Relaxed point defects in Ba2CaSeO6 (Fm-3m)

Each is one defect in a periodic cell, named by the atoms that it adds and removes. Nearby atoms may have rearranged, and its site needn't be the most stable one. Unless it was free, the lattice is the bulk crystal's, which may come from another functional.

One Ba vacancy (Ba11Ca6O36Se6, charge -2), loosely relaxed in r2SCAN:
59
Lattice="8.2032 4.1016 -4.1016 4.1016 -8.2032 -4.1016 -4.1016 -4.1016 -8.2032" pbc="T T T"
Ba 6.213 -6.15 -14.36
O 2.339 -8.144 -12.371
O 4.064 -1.851 -12.363
Se 4.137 -8.186 -12.331
O 5.981 -8.176 -12.345
O 4.153 -6.357 -12.343
Ca 4.096 -4.104 -12.307
O 6.353 -4.044 -12.267
O 8.145 -5.86 -12.246
O 4.046 -0.068 -10.551
O 4.174 -8.145 -10.536
O -0.016 -4.108 -10.488
O 8.167 -4.05 -10.459
Ba 6.15 -6.151 -10.265
Ba 2.045 -2.052 -10.264
Ba 6.156 -1.988 -10.261
Ba 2.029 -6.183 -10.241
O -0.056 -8.12 -9.979
O 4.091 -4.096 -10.015
Ca 4.014 -8.295 -8.303
O -2.324 -4.164 -8.281
O 10.458 -4.143 -8.263
O 0.069 -1.777 -8.269
Ca 4.194 0.094 -8.302
Se -0.023 -8.161 -8.184
O 1.774 -8.127 -8.152
O 8.193 -6.399 -8.214
O -0.031 -6.323 -8.17
O 4.086 -5.927 -8.206
O 2.268 -4.09 -8.203
Se 4.09 -4.101 -8.195
O 5.909 -4.107 -8.199
Ca 8.199 -4.108 -8.208
O 4.103 -2.274 -8.204
O 8.243 -1.85 -8.174
O 6.438 -0.06 -8.152
Ca -0.086 -4.009 -8.12
O 4.1 -4.103 -6.374
O 8.244 -0.037 -6.362
Ba 2.051 -6.147 -6.156
Ba 2.04 -2.057 -6.155
Ba 6.161 -2.057 -6.153
Ba 6.152 2.051 -6.225
Ba 6.129 -6.176 -6.128
O 4.069 -8.243 -5.987
O 8.252 -4.074 -5.957
O 0.07 -4.161 -5.884
O 4.102 -0.007 -5.938
O 4.048 -6.432 -4.182
Se 0.038 -4.122 -4.09
O 1.876 -4.143 -4.069
O 0.07 -2.329 -4.053
O 4.097 -1.835 -4.107
O 2.265 -0.008 -4.119
Se 4.088 -0.014 -4.111
O 5.908 -0.013 -4.106
Ca 4.195 -4.189 -4.019
Ba 2.049 -2.055 -2.062
Se -0.019 -0.024 -0.047

O in place of one Se atom (Ba12Ca6O37Se5, charge -6), loosely relaxed in r2SCAN:
60
Lattice="8.2032 4.1016 -4.1016 4.1016 -8.2032 -4.1016 -4.1016 -4.1016 -8.2032" pbc="T T T"
Ba 6.345 -6.362 -14.583
O 2.253 -8.152 -12.307
Se 4.077 -8.198 -12.322
O 5.897 -8.15 -12.252
O 4.072 -6.398 -12.278
O 8.06 -5.877 -12.308
Ca 4.139 -4.214 -12.34
Se 8.195 -4.067 -12.264
O 6.396 -3.965 -12.269
O 3.956 -2.203 -12.306
O 4.054 -8.19 -10.517
O 8.161 -4.155 -10.462
O -0.07 -4.125 -10.51
Ba 2.239 -1.814 -10.473
Ba 6.144 -6.125 -10.267
Ba 5.898 -1.903 -10.315
Ba 1.795 -10.288 -10.248
Ba 1.995 -6.137 -10.233
O 4.107 0.004 -10.12
O -0.028 -8.096 -9.989
O 4.078 -4.112 -10.008
O -1.849 -4.911 -8.356
Ca 4.036 -8.231 -8.321
O 1.794 -8.345 -8.206
O 8.151 -6.401 -8.19
O 4.017 -5.914 -8.239
Ca 0.094 -4.095 -8.204
O 2.275 -4.061 -8.226
Se 4.044 -4.096 -8.196
O 5.826 -4.122 -8.175
Ca 8.022 -4.107 -8.195
O 10.073 -4.088 -8.188
O 0.044 -1.759 -8.221
O 8.087 -1.824 -8.247
Se 8.142 -0.026 -8.242
O 0.25 -6.418 -8.098
O -1.998 -3.519 -8.051
O 4.067 -2.278 -8.144
O 6.348 0.017 -8.138
Ca 4.089 0.06 -8.071
O 4.032 -4.087 -6.389
O 8.201 -0.078 -6.425
O 4.148 -8.219 -6.277
Ba 1.979 -2.063 -6.183
Ba 6.139 -2.026 -6.156
Ba 5.879 -6.299 -6.037
Ba 2.213 -6.398 -5.923
O -0.082 -4.095 -5.93
O 8.152 -4.044 -5.905
O 4.103 0.017 -5.887
Ba 6.35 2.256 -5.922
O 1.748 -4.118 -4.178
O 2.237 0.019 -4.198
O 4.032 -5.997 -4.077
Ca 4.049 -3.976 -4.082
O -0.04 -2.313 -4.149
O 4.016 -1.787 -4.133
O 5.872 -0.079 -4.072
Se 4.057 0.016 -4.091
Ba 1.811 -2.069 -2.119

O in place of one Se atom (Ba12Ca6O37Se5, charge -5, atomic moments summing to 0.9 μB), loosely relaxed in r2SCAN:
60
Lattice="8.2032 4.1016 -4.1016 4.1016 -8.2032 -4.1016 -4.1016 -4.1016 -8.2032" pbc="T T T"
Ba 6.357 -6.374 -14.568
O 2.255 -8.153 -12.315
Se 4.071 -8.211 -12.324
O 5.896 -8.18 -12.261
O 4.083 -6.406 -12.285
O 8.125 -5.88 -12.272
Ca 4.124 -4.218 -12.34
Se 8.167 -4.067 -12.27
O 6.375 -4.05 -12.286
O 4.081 -2.169 -12.327
O 4.053 -8.204 -10.521
O -0.1 -4.14 -10.492
O 8.141 -4.112 -10.468
Ba 2.26 -1.807 -10.462
Ba 6.142 -6.138 -10.277
Ba 1.837 -10.267 -10.18
Ba 1.993 -6.141 -10.233
Ba 5.944 -1.975 -10.248
O 4.151 -0.001 -10.115
O -0.032 -8.135 -9.994
O 4.066 -4.103 -10.011
Ca 4.047 -8.226 -8.323
O 4.017 -5.91 -8.251
O -2.064 -4.809 -8.291
O 1.778 -8.24 -8.193
O 0.086 -6.386 -8.151
O 8.141 -6.402 -8.176
Ca 0.066 -4.096 -8.208
O 2.251 -4.073 -8.228
Se 4.032 -4.098 -8.2
O 5.822 -4.118 -8.178
Ca 8.034 -4.11 -8.192
O 10.09 -4.098 -8.193
O 0.018 -1.789 -8.221
O 8.107 -1.827 -8.241
Se 8.152 -0.032 -8.233
O -2.121 -3.452 -8.118
O 4.058 -2.285 -8.142
Ca 4.097 0.049 -8.064
O 6.361 0.008 -8.131
O 4.02 -4.099 -6.392
O 8.213 -0.072 -6.42
O 4.161 -8.207 -6.282
Ba 1.985 -2.069 -6.183
Ba 5.916 -6.236 -6.143
Ba 6.148 -2.028 -6.143
Ba 2.214 -6.399 -5.939
O -0.092 -4.101 -5.94
O 8.16 -4.064 -5.908
O 4.131 0.017 -5.875
Ba 6.361 2.276 -5.934
O 1.762 -4.127 -4.182
O 2.248 -0.003 -4.208
O 4.107 -6.039 -4.084
Ca 4.065 -3.996 -4.087
O -0.028 -2.317 -4.146
O 4.052 -1.794 -4.125
Se 4.063 0.016 -4.084
O 5.884 -0.041 -4.037
Ba 1.844 -2.077 -2.117

Ca in place of one O atom (Ba12Ca7O35Se6, charge -4), loosely relaxed in r2SCAN:
60
Lattice="8.2032 4.1016 -4.1016 4.1016 -8.2032 -4.1016 -4.1016 -4.1016 -8.2032" pbc="T T T"
Ba 6.344 -6.167 -14.396
O 4.286 -6.332 -12.483
O 8.349 -5.742 -12.462
Se 4.18 -8.086 -12.354
O 2.201 -7.827 -12.366
Ca 4.104 -4.132 -12.374
O 6.089 -8.198 -12.302
O 6.28 -4.253 -12.313
O 0.504 -10.305 -12.005
O 0.075 -4.216 -10.578
Ba 2.218 -6.066 -10.365
O 8.231 -4.268 -10.351
O 4.21 -7.796 -10.309
Ba 6.242 -6.187 -10.294
O 4.021 -0.402 -10.319
Ba 2.035 -2.088 -10.162
Ba 2.183 -9.397 -10.123
O 0.012 -7.822 -10.085
Ba 6.199 -2.44 -10.136
O 4.157 -4.155 -10.004
O 6.252 -0.021 -8.534
Ca 0.2 -4.571 -8.406
O -1.838 -5.286 -8.335
Se 8.217 -0.227 -8.293
Se -0.057 -8.049 -8.161
Ca 8.252 -4.233 -8.179
O 2.355 -4.096 -8.219
O 10.48 -3.954 -8.195
O 4.188 -2.345 -8.162
Ca 4.134 -0.039 -8.2
Ca 4.248 -8.034 -8.146
O 1.941 -7.825 -8.136
O 4.12 -5.872 -8.132
O 5.966 -4.209 -8.119
Se 4.153 -4.13 -8.144
O 8.126 -2.022 -8.072
O -0.416 -2.547 -7.966
Ca -2.04 -3.777 -6.841
O 4.111 -4.107 -6.362
O 8.096 -0.027 -6.376
Ba 6.205 2.027 -6.429
O 0.06 -4.791 -6.255
Ba 1.826 -2.127 -6.229
Ba 6.168 -2.068 -6.189
O 4.037 -8.318 -6.003
Ba 2.219 -6.191 -6.035
O 8.279 -4.194 -6.016
O 4.156 0.079 -5.973
Ba 6.252 -6.194 -5.938
O 0.013 -1.954 -4.339
O 3.962 -1.786 -4.289
O 5.949 -0.177 -4.17
Se 4.15 -0.018 -4.168
O 7.702 2.082 -4.221
Se 8.075 3.795 -4.171
O 2.016 -4.382 -4.082
Ca 4.154 -4.045 -4.124
O 2.368 0.159 -4.118
O 4.31 1.765 -4.079
Ba 1.922 -2.173 -2.369
